Relaxed crystal structures

PbICl (P-62m), relaxed in r2SCAN+rVV10:
{"group": "P-62m", "cell": {"a": 8.096, "c": 4.695}, "sites": [["Pb", "1b", 0, 0, 0.5], ["Pb", "2c", "1/3", "2/3", 0], ["Cl", "3f", 0.2505, 0, 0], ["I", "3g", 0.5903, 0, 0.5]]}

PbBrCl (P4/nmm), relaxed in r2SCAN+rVV10:
{"group": "P4/nmm", "origin": 2, "cell": {"a": 4.577, "c": 7.859}, "sites": [["Pb", "2c", 0.25, 0.25, 0.2342], ["Cl", "2a", 0.75, 0.25, 0], ["Br", "2c", 0.25, 0.25, 0.639]]}
